Relaxed structures from a DFT study of a vacancy of Si in SiO2 (P3221)

They can include metastable forms and reference structures, such as a clean host or a free molecule. Learned potentials proposed many of the starting structures, and made any amorphous part.

A periodic cell (O96Si47), relaxed in HSE06:
143
Lattice="-12.4556 4.3147 0 -2.4911 -12.9442 0 7.4733 4.3147 10.9336" pbc="T T T"
Si -6.164 -10.698 0.001
Si -11.201 -2.145 0.017
Si -8.58 2.102 0.013
Si -13.598 -6.301 0.066
Si -8.754 -6.249 0.085
O -2.35 -6.499 0.415
O -4.748 -10.378 0.693
O -7.28 -6.03 0.688
O -4.702 -1.82 0.708
O -12.179 2.558 0.685
O -9.807 -1.947 0.776
O -7.202 2.281 0.806
O -4.863 -7.035 0.886
O -12.352 -5.691 0.959
O -12.306 -2.701 1.045
O -7.248 -2.365 1.033
O -9.752 1.671 1.031
O -2.264 -11.021 1.15
O -2.182 -2.461 1.054
O -4.671 1.698 1.145
O -9.823 -6.333 1.29
Si -1.293 -6.609 1.628
Si -6.169 -6.578 1.713
Si -3.696 -10.802 1.838
Si -3.594 -2.265 1.781
Si -8.614 -2.101 1.838
Si -11.09 2.137 1.801
Si -6.066 1.985 1.895
Si -11.189 -5.989 2.101
O -1.137 -5.178 2.373
O -6.709 -7.837 2.543
O -3.945 -3.676 2.471
O -1.752 -7.759 2.648
O -1.67 0.773 2.551
O 0.807 -3.397 2.72
O -8.533 -0.763 2.723
O -10.736 3.438 2.687
O -11.564 -7.384 2.844
O -5.862 -5.399 2.755
O -8.873 -3.319 2.845
O -6.402 0.702 2.798
O -3.598 -9.627 2.938
O -3.497 -1.109 2.893
O -6.006 3.265 2.862
O -10.924 -4.787 3.227
Si -4.993 -4.299 3.52
Si -0.296 -4.331 3.453
Si -7.531 -8.665 3.642
Si -2.552 -0.04 3.627
Si -10.009 4.512 3.642
Si -2.669 -8.556 3.7
Si -7.58 0.08 3.7
Si -9.664 -4.019 4.055
O -5.911 -3.096 4.063
O -1.263 -3.412 4.341
O 0.405 -5.533 4.391
O 1.319 1.092 4.364
O -8.491 1.216 4.38
O -3.625 -7.51 4.464
O -3.503 0.94 4.463
O -8.439 -7.763 4.601
O -8.805 -5.235 4.631
O -1.572 -0.814 4.645
O -4.004 3.494 4.579
O -1.714 -9.3 4.765
O -4.262 -4.979 4.783
O -9.165 3.716 4.769
O -6.903 -0.818 4.854
O -9.658 -2.936 5.356
Si -6.204 -2.181 5.353
Si -1.268 -2.195 5.406
Si -3.66 2.198 5.449
Si -3.741 -6.306 5.524
Si 1.264 2.273 5.456
Si -8.698 2.356 5.502
Si -8.569 -6.497 5.573
O 0.504 -5.294 5.79
O 0.183 -2.057 6.065
O -2.313 -5.947 6.164
O -4.858 -1.854 6.171
O -2.268 2.539 6.176
O 2.695 2.534 6.151
O -7.224 -2.967 6.324
O -7.304 2.639 6.256
O 0.219 -6.529 6.431
O -7.224 -6.2 6.394
O -2.355 -2.522 6.544
O -4.809 1.832 6.515
O 2.674 -2.486 6.588
O 0.23 1.774 6.575
O -7.276 6.188 6.607
O -4.705 -6.756 6.728
Si -8.753 -2.667 6.756
Si -1.233 -6.386 7.257
Si -3.763 -2.271 7.279
Si 1.225 -2.256 7.267
Si -6.208 2.053 7.285
Si -1.186 2.063 7.26
Si 3.743 2.075 7.291
Si -6.115 -6.592 7.482
O -8.589 -1.267 7.68
O -9.256 -3.756 7.82
O -1.586 -7.822 7.91
O -6.733 0.643 7.867
O -1.706 0.703 7.933
O -4.203 -3.616 8.046
O 3.292 0.691 7.966
O -4.021 4.933 8.136
O 0.764 -3.47 8.221
O 1.259 -0.935 8.185
O -0.966 3.235 8.334
O -1.124 -5.276 8.413
O -3.604 -1.08 8.353
O -5.973 3.145 8.453
O 3.825 3.191 8.457
O -6.002 -5.437 8.613
Si -7.731 -0.303 8.726
Si 2.344 -0.083 9.011
Si -2.641 0.013 9.039
Si 0.031 4.298 9.01
Si 2.348 -8.649 9.053
Si -0.216 -4.236 9.249
Si -5.059 4.26 9.173
Si -4.961 -4.371 9.255
O 3.735 -3.647 9.586
O -3.572 1.121 9.739
O 1.496 -7.486 9.772
O -6.793 -1.05 9.843
O -0.933 5.275 9.833
O -5.994 5.422 9.783
O 3.271 -1.059 9.895
O 1.527 0.948 9.931
O 1.044 3.543 10.009
O -1.212 -3.247 10.06
O -1.67 -0.663 10.121
O 5.855 3.639 10.125
O -3.907 -5.149 10.186
O -5.686 -3.318 10.216
O 0.705 -5.034 10.302
O -4.213 3.589 10.367
Si 3.685 -2.42 10.651
Si 1.38 2.233 10.884
Si 6.351 2.296 10.868

A periodic cell (O96Si47), relaxed in DD-r2SCAN (41.7% exact exchange):
143
Lattice="-12.2604 4.2471 0 -2.4521 -12.7414 0 7.3562 4.2471 10.7833" pbc="T T T"
Si -6.075 -10.488 0.013
Si -11.035 -2.072 0.023
Si -8.446 2.123 0.027
Si -13.421 -6.149 0.067
Si -8.632 -6.095 0.095
O -2.294 -6.398 0.373
O -4.575 -1.769 0.641
O -11.945 2.527 0.649
O -4.648 -10.182 0.655
O -7.148 -5.907 0.651
O -9.614 -1.912 0.711
O -7.034 2.28 0.74
O -4.766 -6.913 0.942
O -12.151 -5.557 0.905
O -12.087 -2.637 1.081
O -2.106 -2.396 1.118
O -7.085 -2.259 1.109
O -9.547 1.661 1.092
O -2.21 -10.823 1.195
O -4.555 1.678 1.182
O -9.656 -6.192 1.321
Si -1.289 -6.527 1.61
Si -6.101 -6.487 1.71
Si -3.657 -10.64 1.827
Si -3.548 -2.235 1.768
Si -8.493 -2.066 1.831
Si -10.913 2.098 1.799
Si -5.973 1.92 1.871
Si -11.041 -5.857 2.076
O -1.193 -5.124 2.385
O -3.964 -3.643 2.399
O -6.695 -7.762 2.451
O -1.698 0.721 2.465
O -1.769 -7.703 2.57
O 0.761 -3.369 2.67
O -6.38 0.61 2.672
O -10.618 3.378 2.711
O -11.442 -7.244 2.785
O -5.842 -5.361 2.806
O -8.766 -3.305 2.784
O -8.516 -0.778 2.768
O -3.508 -1.123 2.911
O -5.946 3.118 2.92
O -3.606 -9.518 2.969
O -10.823 -4.678 3.21
Si -0.341 -4.263 3.422
Si -4.983 -4.217 3.489
Si -7.478 -8.526 3.609
Si -2.575 -0.019 3.58
Si -9.905 4.481 3.615
Si -2.685 -8.414 3.666
Si -7.528 0.094 3.656
Si -9.573 -3.916 4.015
O -5.884 -3.002 3.995
O -1.284 -3.312 4.279
O -3.504 1.02 4.344
O 1.239 1.142 4.311
O -8.381 1.28 4.293
O -3.618 -7.318 4.355
O 0.345 -5.441 4.372
O -8.41 -7.59 4.483
O -1.61 -0.739 4.633
O -3.982 3.55 4.608
O -8.747 -5.097 4.661
O -1.747 -9.09 4.774
O -4.24 -4.826 4.768
O -6.834 -0.743 4.829
O -9.057 3.738 4.758
O -9.549 -2.806 5.266
Si -6.137 -2.106 5.291
Si -1.259 -2.118 5.349
Si -3.595 2.223 5.388
Si 1.243 2.292 5.418
Si -8.559 2.38 5.441
Si -8.458 -6.386 5.518
Si -3.691 -6.159 5.451
O 0.491 -5.179 5.734
O 0.207 -1.995 5.949
O -2.245 -5.829 6.033
O -2.171 2.511 6.046
O 2.7 2.527 6.037
O -4.775 -1.812 6.07
O -7.148 2.634 6.145
O -7.067 -6.139 6.249
O -7.142 -2.88 6.264
O 0.242 -6.384 6.398
O -2.293 -2.456 6.515
O 2.66 -2.409 6.544
O -4.684 1.828 6.491
O 0.287 1.782 6.586
O -7.127 6.068 6.611
O -4.586 -6.643 6.68
Si -8.671 -2.594 6.667
Si -1.227 -6.283 7.162
Si -3.72 -2.24 7.194
Si 1.196 -2.226 7.177
Si -6.105 2.031 7.2
Si -1.164 2.027 7.183
Si 3.676 2.037 7.213
Si -6.013 -6.511 7.381
O -8.537 -1.222 7.595
O 3.094 -7.956 7.691
O -6.664 0.633 7.735
O -1.61 -7.72 7.76
O -1.734 0.67 7.785
O 3.167 0.664 7.835
O -4.17 -3.592 7.91
O -3.985 4.827 8.016
O 0.701 -3.455 8.069
O 1.176 -0.954 8.14
O -1.171 -5.22 8.348
O -3.606 -1.083 8.295
O -1.007 3.164 8.29
O -5.925 3.09 8.389
O 3.723 3.123 8.392
O -5.946 -5.377 8.517
Si -7.685 -0.251 8.609
Si 2.267 -8.493 8.944
Si -2.659 0.04 8.92
Si 2.231 -0.047 8.916
Si -0.026 4.267 8.895
Si -4.939 -4.285 9.132
Si -0.269 -4.153 9.134
Si -5.024 4.217 9.072
O 3.595 -3.496 9.413
O 1.425 -7.312 9.616
O -3.578 1.174 9.565
O -0.981 5.288 9.649
O -5.944 5.395 9.636
O -6.783 -0.953 9.76
O 1.412 1.026 9.76
O -1.243 -3.128 9.898
O 3.154 -0.949 9.858
O 0.976 3.595 9.94
O -5.684 -3.198 10.009
O -1.694 -0.568 10.03
O 5.723 3.64 10.039
O -3.911 -4.986 10.128
O 0.641 -4.901 10.215
O -4.195 3.594 10.288
Si 3.601 -2.331 10.525
Si 6.25 2.303 10.742
Si 1.351 2.272 10.753

A periodic cell (O96Si47), relaxed in r2SCAN:
143
Lattice="-12.2978 4.2601 0 -2.4596 -12.7802 0 7.3787 4.2601 10.8319" pbc="T T T"
Si -6.087 -10.509 0.007
Si -11.056 -2.055 0.019
Si -8.469 2.153 0.032
Si -13.471 -6.159 0.059
Si -8.649 -6.095 0.098
O -2.263 -6.427 0.343
O -4.635 -10.2 0.633
O -7.14 -5.911 0.635
O -4.556 -1.766 0.61
O -11.952 2.534 0.626
O -9.6 -1.89 0.667
O -7.02 2.314 0.704
O -12.168 -5.568 0.874
O -4.745 -6.933 0.985
O -12.08 -2.638 1.119
O -2.085 -2.421 1.15
O -9.539 1.668 1.141
O -2.193 -10.875 1.224
O -7.07 -2.276 1.154
O -4.539 1.666 1.197
O -9.659 -6.219 1.352
Si -1.279 -6.565 1.616
Si -6.117 -6.517 1.727
Si -3.665 -10.687 1.833
Si -3.557 -2.259 1.773
Si -8.513 -2.082 1.837
Si -10.944 2.094 1.814
Si -5.984 1.907 1.865
Si -11.076 -5.883 2.079
O -6.732 -7.825 2.428
O -1.24 -5.156 2.413
O -4.001 -3.686 2.382
O -1.713 0.689 2.444
O -1.759 -7.78 2.552
O -6.418 0.564 2.626
O 0.763 -3.412 2.667
O -11.489 -7.291 2.773
O -8.812 -3.356 2.758
O -8.581 -0.808 2.816
O -10.699 3.378 2.757
O -5.899 -5.404 2.868
O -3.544 -1.154 2.946
O -3.638 -9.574 3.006
O -5.974 3.078 2.965
O -10.891 -4.703 3.239
Si -0.353 -4.293 3.444
Si -5.018 -4.231 3.512
Si -7.513 -8.566 3.623
Si -2.597 -0.024 3.592
Si -9.96 4.5 3.641
Si -2.7 -8.445 3.678
Si -7.562 0.093 3.664
Si -9.616 -3.93 4.028
O -5.925 -2.994 4.001
O -3.645 -7.311 4.325
O -1.298 -3.321 4.304
O -3.539 1.041 4.338
O 1.214 1.171 4.328
O -8.419 1.308 4.278
O 0.352 -5.498 4.373
O -8.478 -7.616 4.473
O -8.77 -5.105 4.69
O -1.616 -0.718 4.67
O -3.988 3.596 4.656
O -1.764 -9.083 4.832
O -4.253 -4.809 4.814
O -9.095 3.776 4.805
O -6.84 -0.705 4.869
O -9.576 -2.793 5.274
Si -6.144 -2.09 5.319
Si -1.245 -2.113 5.38
Si -3.592 2.24 5.413
Si -8.477 -6.415 5.535
Si -3.688 -6.17 5.464
Si 1.254 2.32 5.458
Si -8.574 2.397 5.461
O 0.533 -5.205 5.786
O 0.25 -1.98 5.948
O -2.216 -5.847 6.029
O -2.138 2.521 6.048
O 2.743 2.554 6.045
O -4.752 -1.8 6.079
O -7.136 2.655 6.141
O -7.048 -6.175 6.228
O -7.145 -2.871 6.318
O 0.282 -6.441 6.488
O -4.663 1.826 6.549
O -2.256 -2.459 6.585
O 2.702 -2.432 6.593
O -4.559 -6.692 6.717
Si -8.701 -2.599 6.696
O 0.327 1.792 6.664
O -7.116 6.068 6.669
Si -1.232 -6.317 7.202
Si -3.716 -2.252 7.234
Si 1.215 -2.246 7.209
Si -6.114 2.033 7.229
Si -1.159 2.023 7.225
Si 3.7 2.034 7.247
Si -6.014 -6.555 7.396
O -8.607 -1.218 7.641
O 3.113 -8.01 7.711
O -6.687 0.619 7.749
O -1.634 -7.773 7.784
O -1.744 0.641 7.797
O 3.172 0.642 7.848
O -4.175 -3.634 7.919
O -3.996 4.807 8.027
O 0.694 -3.507 8.067
O 1.169 -0.987 8.213
O -1.215 -5.254 8.412
O -3.638 -1.104 8.37
O -5.972 3.091 8.444
O -1.047 3.153 8.367
O 3.722 3.118 8.451
O -5.975 -5.417 8.551
Si -7.736 -0.232 8.648
Si -0.058 4.284 8.949
Si 2.27 -8.517 8.985
Si -2.678 0.047 8.966
Si 2.228 -0.039 8.965
Si -5.053 4.235 9.108
Si -4.97 -4.298 9.16
Si -0.286 -4.166 9.17
O 3.566 -3.462 9.43
O 1.412 -7.31 9.626
O -3.611 1.207 9.583
O -5.987 5.434 9.65
O -1.029 5.335 9.674
O -6.839 -0.913 9.834
O 1.38 1.062 9.773
O -1.265 -3.111 9.918
O -5.755 -3.188 9.995
O 3.169 -0.897 9.956
O 0.958 3.651 10.029
O -1.701 -0.523 10.107
O 5.736 3.683 10.115
O -3.943 -4.958 10.209
O 0.637 -4.888 10.281
O -4.219 3.641 10.357
Si 3.619 -2.315 10.582
Si 1.359 2.296 10.806
Si 6.273 2.317 10.793
